Relaxed structures from a DFT study of the reaction AsH3(g) → AsH2* + H* (dissociative adsorption; AsH2 goes to the In atom and H to the P atom) at the two atoms of one dimer (bare In and bare P) on clean InP(001)-2×4 with mixed dimers

They can include metastable forms and reference structures, such as a clean host or a free molecule. Learned potentials proposed many of the starting structures, and made any amorphous part.

A slab (AsH27In50P50), relaxed in r2SCAN+rVV10 with the first 56 atoms held:
128
Lattice="16.6476 0 0 0 16.6476 0 0 0 27.5" pbc="T T F"
H 0.994 0 6
H 3.168 0 6
H 7.33 0 6
H 9.317 0 6
H 11.492 0 6
H 15.654 0 6
H 3.168 4.162 6
H 5.155 4.162 6
H 7.33 4.162 6
H 11.492 4.162 6
H 13.479 4.162 6
H 15.654 4.162 6
H 0.994 8.324 6
H 3.168 8.324 6
H 7.33 8.324 6
H 9.317 8.324 6
H 11.492 8.324 6
H 15.654 8.324 6
H 3.168 12.486 6
H 5.155 12.486 6
H 7.33 12.486 6
H 11.492 12.486 6
H 13.479 12.486 6
H 15.654 12.486 6
P 2.081 0 6.929
P 6.243 0 6.929
P 10.405 0 6.929
P 14.567 0 6.929
P 2.081 4.162 6.929
P 6.243 4.162 6.929
P 10.405 4.162 6.929
P 14.567 4.162 6.929
P 2.081 8.324 6.929
P 6.243 8.324 6.929
P 10.405 8.324 6.929
P 14.567 8.324 6.929
P 2.081 12.486 6.929
P 6.243 12.486 6.929
P 10.405 12.486 6.929
P 14.567 12.486 6.929
In 2.081 2.081 8.4
In 6.243 2.081 8.4
In 10.405 2.081 8.4
In 14.567 2.081 8.4
In 2.081 6.243 8.4
In 6.243 6.243 8.4
In 10.405 6.243 8.4
In 14.567 6.243 8.4
In 2.081 10.405 8.4
In 6.243 10.405 8.4
In 10.405 10.405 8.4
In 14.567 10.405 8.4
In 2.081 14.567 8.4
In 6.243 14.567 8.4
In 10.405 14.567 8.4
In 14.567 14.567 8.4
P 4.174 2.07 9.844
P 12.514 2.066 9.847
P 8.342 6.2 9.833
P 4.175 10.391 9.844
P 12.514 10.39 9.847
P 8.342 14.523 9.833
P 0.022 2.115 9.927
P 8.343 2.151 9.87
P 0.022 6.206 9.946
P 4.172 6.247 9.857
P 12.516 6.256 9.862
P 0.022 10.436 9.926
P 8.343 10.471 9.87
P 0.023 14.53 9.944
P 4.172 14.572 9.859
P 12.515 14.578 9.862
In 8.372 8.317 11.241
In 8.374 16.643 11.238
In 4.221 0.009 11.299
In 12.64 0.01 11.31
In 4.211 4.149 11.327
In 12.505 4.148 11.32
In 4.22 8.327 11.3
In 12.641 8.336 11.311
In 4.211 12.468 11.323
In 12.505 12.471 11.321
In 0.049 0.008 11.416
In 8.404 4.205 11.4
In 0.05 8.331 11.42
In 8.409 12.526 11.398
In 0.091 4.148 11.502
In 0.089 12.471 11.498
P 6.311 8.249 12.713
P 10.488 8.256 12.658
P 6.314 16.577 12.711
P 10.487 16.581 12.658
P 6.308 4.215 12.84
P 6.31 12.534 12.833
P 2.179 0.055 12.927
P 10.455 4.211 12.877
P 2.19 8.379 12.915
P 14.559 12.42 12.943
P 10.456 12.534 12.881
P 14.627 0.056 12.991
P 2.216 4.098 12.988
P 14.557 4.107 12.95
P 14.625 8.373 12.998
P 2.205 12.425 13
In 13.528 6.248 13.941
In 3.216 14.589 13.934
In 13.566 14.57 13.93
In 3.148 6.266 14.042
In 3.438 2.048 14.123
In 13.337 2.067 14.129
In 3.435 10.367 14.118
In 13.334 10.387 14.135
In 6.468 2.025 14.166
In 10.303 1.999 14.159
In 6.46 10.348 14.166
In 10.291 10.319 14.16
In 5.978 6.27 14.444
In 10.71 6.304 14.442
In 6.031 14.593 14.446
In 10.751 14.628 14.437
H 16.286 6.147 14.987
In 8.332 7.44 15.47
In 8.384 15.768 15.471
P 8.388 1.658 15.824
P 8.377 9.979 15.825
As 0.859 6.223 15.87
H 0.464 5.074 16.768
H 0.331 7.316 16.77

A slab (AsH27In50P50), relaxed in r2SCAN+rVV10 with the first 56 atoms held:
128
Lattice="16.6476 0 0 0 16.6476 0 0 0 27.5" pbc="T T F"
H 0.994 0 6
H 3.168 0 6
H 7.33 0 6
H 9.317 0 6
H 11.492 0 6
H 15.654 0 6
H 3.168 4.162 6
H 5.155 4.162 6
H 7.33 4.162 6
H 11.492 4.162 6
H 13.479 4.162 6
H 15.654 4.162 6
H 0.994 8.324 6
H 3.168 8.324 6
H 7.33 8.324 6
H 9.317 8.324 6
H 11.492 8.324 6
H 15.654 8.324 6
H 3.168 12.486 6
H 5.155 12.486 6
H 7.33 12.486 6
H 11.492 12.486 6
H 13.479 12.486 6
H 15.654 12.486 6
P 2.081 0 6.929
P 6.243 0 6.929
P 10.405 0 6.929
P 14.567 0 6.929
P 2.081 4.162 6.929
P 6.243 4.162 6.929
P 10.405 4.162 6.929
P 14.567 4.162 6.929
P 2.081 8.324 6.929
P 6.243 8.324 6.929
P 10.405 8.324 6.929
P 14.567 8.324 6.929
P 2.081 12.486 6.929
P 6.243 12.486 6.929
P 10.405 12.486 6.929
P 14.567 12.486 6.929
In 2.081 2.081 8.4
In 6.243 2.081 8.4
In 10.405 2.081 8.4
In 14.567 2.081 8.4
In 2.081 6.243 8.4
In 6.243 6.243 8.4
In 10.405 6.243 8.4
In 14.567 6.243 8.4
In 2.081 10.405 8.4
In 6.243 10.405 8.4
In 10.405 10.405 8.4
In 14.567 10.405 8.4
In 2.081 14.567 8.4
In 6.243 14.567 8.4
In 10.405 14.567 8.4
In 14.567 14.567 8.4
P 4.173 2.069 9.847
P 12.514 2.066 9.846
P 8.342 6.2 9.832
P 4.171 10.396 9.844
P 12.515 10.392 9.844
P 8.342 14.52 9.834
P 0.023 2.115 9.927
P 8.343 2.145 9.867
P 0.023 6.206 9.945
P 4.172 6.251 9.858
P 12.516 6.258 9.859
P 0.023 10.435 9.927
P 8.343 10.469 9.869
P 0.023 14.529 9.946
P 4.174 14.57 9.862
P 12.515 14.578 9.863
In 8.376 8.314 11.244
In 8.376 16.639 11.237
In 4.224 0.007 11.303
In 12.641 0.011 11.309
In 4.209 4.15 11.325
In 12.51 4.151 11.315
In 4.211 8.336 11.3
In 12.648 8.338 11.307
In 4.215 12.467 11.331
In 12.505 12.469 11.322
In 0.05 0.008 11.416
In 8.411 4.2 11.391
In 0.05 8.33 11.424
In 8.41 12.522 11.399
In 0.091 4.15 11.503
In 0.091 12.469 11.5
P 10.497 8.26 12.649
P 6.305 8.255 12.699
P 6.318 16.577 12.713
P 10.488 16.583 12.658
P 6.314 4.21 12.828
P 6.316 12.524 12.844
P 2.181 0.058 12.93
P 14.557 4.106 12.944
P 10.459 4.211 12.87
P 2.18 8.375 12.936
P 14.559 12.419 12.943
P 10.456 12.526 12.884
P 14.627 0.054 12.991
P 2.21 4.11 13.005
P 14.626 8.372 12.994
P 2.208 12.421 13.004
In 13.542 6.247 13.947
In 3.244 6.269 13.947
In 3.214 14.588 13.932
In 13.566 14.567 13.931
In 3.442 2.053 14.122
In 13.343 2.069 14.123
In 3.449 10.364 14.134
In 13.338 10.382 14.131
In 6.469 2.027 14.166
In 10.313 2.002 14.16
In 6.488 10.331 14.172
In 10.298 10.309 14.167
In 6.076 6.28 14.425
In 10.709 6.313 14.414
In 6.03 14.591 14.447
In 10.748 14.626 14.432
In 8.384 15.773 15.471
In 8.39 7.39 15.598
P 8.392 1.667 15.824
P 8.394 9.957 15.842
As 8.407 6.704 18.398
H 8.388 5.242 18.757
H 7.304 7.116 19.339
H 9.54 7.08 19.319

A slab (AsH27In50P50), relaxed in r2SCAN+rVV10 with the first 56 atoms held:
128
Lattice="16.6476 0 0 0 16.6476 0 0 0 27.5" pbc="T T F"
H 0.994 0 6
H 3.168 0 6
H 7.33 0 6
H 9.317 0 6
H 11.492 0 6
H 15.654 0 6
H 3.168 4.162 6
H 5.155 4.162 6
H 7.33 4.162 6
H 11.492 4.162 6
H 13.479 4.162 6
H 15.654 4.162 6
H 0.994 8.324 6
H 3.168 8.324 6
H 7.33 8.324 6
H 9.317 8.324 6
H 11.492 8.324 6
H 15.654 8.324 6
H 3.168 12.486 6
H 5.155 12.486 6
H 7.33 12.486 6
H 11.492 12.486 6
H 13.479 12.486 6
H 15.654 12.486 6
P 2.081 0 6.929
P 6.243 0 6.929
P 10.405 0 6.929
P 14.567 0 6.929
P 2.081 4.162 6.929
P 6.243 4.162 6.929
P 10.405 4.162 6.929
P 14.567 4.162 6.929
P 2.081 8.324 6.929
P 6.243 8.324 6.929
P 10.405 8.324 6.929
P 14.567 8.324 6.929
P 2.081 12.486 6.929
P 6.243 12.486 6.929
P 10.405 12.486 6.929
P 14.567 12.486 6.929
In 2.081 2.081 8.4
In 6.243 2.081 8.4
In 10.405 2.081 8.4
In 14.567 2.081 8.4
In 2.081 6.243 8.4
In 6.243 6.243 8.4
In 10.405 6.243 8.4
In 14.567 6.243 8.4
In 2.081 10.405 8.4
In 6.243 10.405 8.4
In 10.405 10.405 8.4
In 14.567 10.405 8.4
In 2.081 14.567 8.4
In 6.243 14.567 8.4
In 10.405 14.567 8.4
In 14.567 14.567 8.4
P 4.173 2.069 9.847
P 12.514 2.067 9.847
P 8.342 6.199 9.834
P 4.172 10.39 9.846
P 12.514 10.391 9.845
P 8.342 14.525 9.833
P 0.023 2.113 9.926
P 8.344 2.149 9.87
P 0.023 6.205 9.944
P 4.173 6.247 9.86
P 12.515 6.256 9.861
P 0.023 10.436 9.925
P 8.343 10.474 9.868
P 0.023 14.528 9.943
P 4.172 14.571 9.859
P 12.515 14.582 9.861
In 8.377 8.319 11.238
In 8.379 16.642 11.242
In 4.223 0.005 11.301
In 12.638 0.012 11.311
In 4.214 4.146 11.329
In 12.506 4.149 11.32
In 4.224 8.329 11.303
In 12.638 8.337 11.309
In 4.21 12.468 11.325
In 12.506 12.474 11.317
In 0.048 0.006 11.415
In 8.411 4.203 11.4
In 0.05 8.33 11.419
In 8.41 12.528 11.396
In 0.09 4.147 11.5
In 0.09 12.47 11.498
P 6.317 8.248 12.712
P 10.488 8.258 12.656
P 6.315 16.569 12.711
P 10.489 16.586 12.665
P 6.314 4.206 12.839
P 6.311 12.529 12.832
P 2.178 0.055 12.927
P 14.56 4.101 12.943
P 10.458 4.213 12.883
P 2.181 8.378 12.93
P 14.56 12.422 12.939
P 10.459 12.537 12.876
P 14.628 0.054 12.987
P 2.207 4.104 13.003
P 14.626 8.379 12.989
P 2.205 12.423 13.001
In 13.57 6.248 13.94
In 3.221 6.266 13.941
In 3.213 14.588 13.934
In 13.572 14.57 13.934
In 3.436 2.046 14.124
In 13.343 2.064 14.134
In 3.443 10.369 14.128
In 13.341 10.39 14.13
In 6.459 2.014 14.168
In 10.307 2.007 14.173
In 6.473 10.344 14.166
In 10.307 10.323 14.157
In 10.757 6.296 14.444
In 6.026 14.584 14.447
In 10.756 14.627 14.434
In 6.039 6.266 14.453
In 8.394 7.453 15.474
In 8.383 15.745 15.473
P 8.378 1.636 15.821
P 8.393 9.991 15.825
As 10.499 4.217 17.29
H 9.078 4.66 17.562
H 11.086 5.273 18.215
H 10.464 3.161 18.384
